Relaxed structures from a DFT study of a free-standing (-101) film of 8 cation layers cut from monoclinic (P21/c) HfO2; with 3 × (O replaced by NH) on each face per 35 Å² cell

They can include metastable forms, forms that only their symmetry keeps from distorting, and reference structures, such as a clean host or a free molecule. Many lattices were held, and may come from another functional. Learned potentials proposed many of the starting structures, and made any amorphous part.

A film (6 H, 16 Hf, 6 N and 26 O atoms), relaxed in r2SCAN+rVV10:
54
Lattice="5.1829 0 0 0 6.6928 0 0 0 31.6" pbc="T T F"
H 2.256 4.424 6.976
H 0.887 4.371 7.876
N 1.905 4.398 7.932
H 4.769 1.134 7.964
N 4.079 1.099 8.709
O 1.572 1.023 8.883
Hf 2.786 2.735 9.244
Hf 2.78 6.083 9.224
O 4.065 4.386 9.255
O 1.087 3.001 10.276
Hf 0.268 1.041 10.484
N 1.334 5.827 10.683
O 3.909 6.316 10.992
O 3.793 2.516 11.135
Hf 5.043 4.417 11.101
O 1.46 1.273 12.183
Hf 2.347 6.075 12.554
O 1.281 4.109 12.773
O 3.857 4.49 12.877
Hf 2.752 2.594 13.054
O 3.652 0.762 13.457
O 1.008 6.214 14.109
Hf 0.179 4.328 14.572
O 1.268 2.368 14.721
O 3.875 2.823 14.896
Hf 4.951 0.869 15.041
O 4.095 5.676 15.484
O 1.503 4.466 16.116
Hf 2.359 2.581 16.56
O 1.283 0.627 16.704
O 3.858 1.081 16.879
Hf 2.77 5.815 17.027
O 3.6 3.928 17.491
O 1.062 2.686 18.145
Hf 0.162 0.854 18.547
O 1.266 5.651 18.723
O 3.873 6.033 18.827
Hf 4.939 4.067 19.045
O 4.053 2.177 19.417
O 1.204 0.933 20.463
Hf 2.453 5.727 20.499
O 1.319 3.827 20.61
N 3.927 4.315 20.918
Hf 2.86 2.41 21.115
O 3.681 0.448 21.322
O 1.475 5.756 22.344
Hf 0.196 0.714 22.356
Hf 0.19 4.059 22.377
O 4.164 2.427 22.718
N 1.489 2.348 22.891
H 2.177 2.314 23.637
N 4.499 5.746 23.668
H 3.481 5.773 23.727
H 4.852 5.721 24.624

A film (6 H, 16 Hf, 6 N and 26 O atoms), relaxed in r2SCAN+rVV10:
54
Lattice="5.1829 0 0 0 6.6928 0 0 0 31.7" pbc="T T F"
H 2.252 4.435 7.022
H 0.886 4.382 7.927
H 4.77 1.145 8.011
N 1.905 4.408 7.98
N 4.08 1.109 8.755
O 1.573 1.033 8.928
Hf 2.787 2.745 9.29
O 4.067 4.396 9.301
Hf 2.782 6.093 9.27
O 1.088 3.012 10.321
Hf 0.269 1.051 10.53
N 1.335 5.836 10.729
O 3.911 6.326 11.038
Hf 5.044 4.426 11.147
O 3.795 2.526 11.181
O 1.463 1.283 12.227
Hf 2.348 6.085 12.6
O 1.283 4.118 12.817
O 3.858 4.499 12.925
Hf 2.754 2.604 13.101
O 3.652 0.771 13.506
O 1.005 6.224 14.15
Hf 0.181 4.337 14.616
O 1.268 2.376 14.765
O 3.877 2.832 14.944
Hf 4.953 0.877 15.089
O 4.103 5.684 15.536
O 1.515 4.477 16.15
Hf 2.361 2.59 16.601
O 1.286 0.637 16.746
O 3.857 1.089 16.928
Hf 2.773 5.823 17.076
O 3.597 3.936 17.545
O 1.053 2.698 18.178
Hf 0.167 0.861 18.59
O 1.266 5.654 18.747
O 3.874 6.042 18.886
Hf 4.946 4.078 19.091
O 4.061 2.189 19.481
O 1.221 0.916 20.474
Hf 2.433 5.742 20.542
O 1.341 3.866 20.629
N 3.937 4.316 20.982
Hf 2.854 2.433 21.16
O 3.683 0.474 21.376
Hf 0.168 0.737 22.411
Hf 0.169 4.064 22.432
O 1.462 5.771 22.393
O 1.426 2.349 22.714
N 4.123 2.456 23.042
H 3.297 2.357 23.623
N 4.51 5.768 23.73
H 3.495 5.785 23.819
H 4.883 5.732 24.678

A film (6 H, 16 Hf, 6 N and 26 O atoms), relaxed in r2SCAN+rVV10:
54
Lattice="5.1829 0 0 0 6.6928 0 0 0 31.7" pbc="T T F"
H 2.284 4.423 7.018
H 0.899 4.368 7.881
N 1.914 4.386 7.966
H 0.701 1.102 8.075
N 1.529 1.005 8.654
O 4.015 1.109 8.981
Hf 2.757 2.722 9.285
O 4.05 4.382 9.303
Hf 2.757 6.088 9.264
O 1.089 2.989 10.317
Hf 0.26 1.029 10.537
N 1.342 5.838 10.714
O 3.93 6.288 11.069
O 3.812 2.544 11.222
Hf 5.021 4.413 11.155
O 1.469 1.272 12.213
Hf 2.352 6.074 12.604
O 1.282 4.111 12.808
O 3.855 4.497 12.951
Hf 2.757 2.597 13.107
O 3.639 0.76 13.523
O 1 6.218 14.145
Hf 0.18 4.329 14.618
O 1.264 2.369 14.765
O 3.877 2.822 14.953
Hf 4.951 0.869 15.097
O 4.112 5.674 15.552
O 1.52 4.47 16.149
Hf 2.359 2.583 16.604
O 1.285 0.629 16.749
O 3.854 1.081 16.935
Hf 2.772 5.815 17.082
O 3.591 3.926 17.555
O 1.048 2.691 18.179
Hf 0.165 0.853 18.595
O 1.264 5.646 18.75
O 3.872 6.033 18.892
Hf 4.943 4.069 19.097
O 4.06 2.179 19.488
O 1.219 0.907 20.478
Hf 2.429 5.732 20.546
O 1.337 3.856 20.633
N 3.933 4.306 20.987
Hf 2.85 2.423 21.164
O 3.679 0.463 21.382
Hf 0.164 0.728 22.415
Hf 0.164 4.054 22.437
O 1.457 5.761 22.397
O 1.421 2.339 22.719
N 4.119 2.445 23.047
H 3.292 2.347 23.627
N 4.507 5.758 23.735
H 3.491 5.776 23.824
H 4.879 5.722 24.682
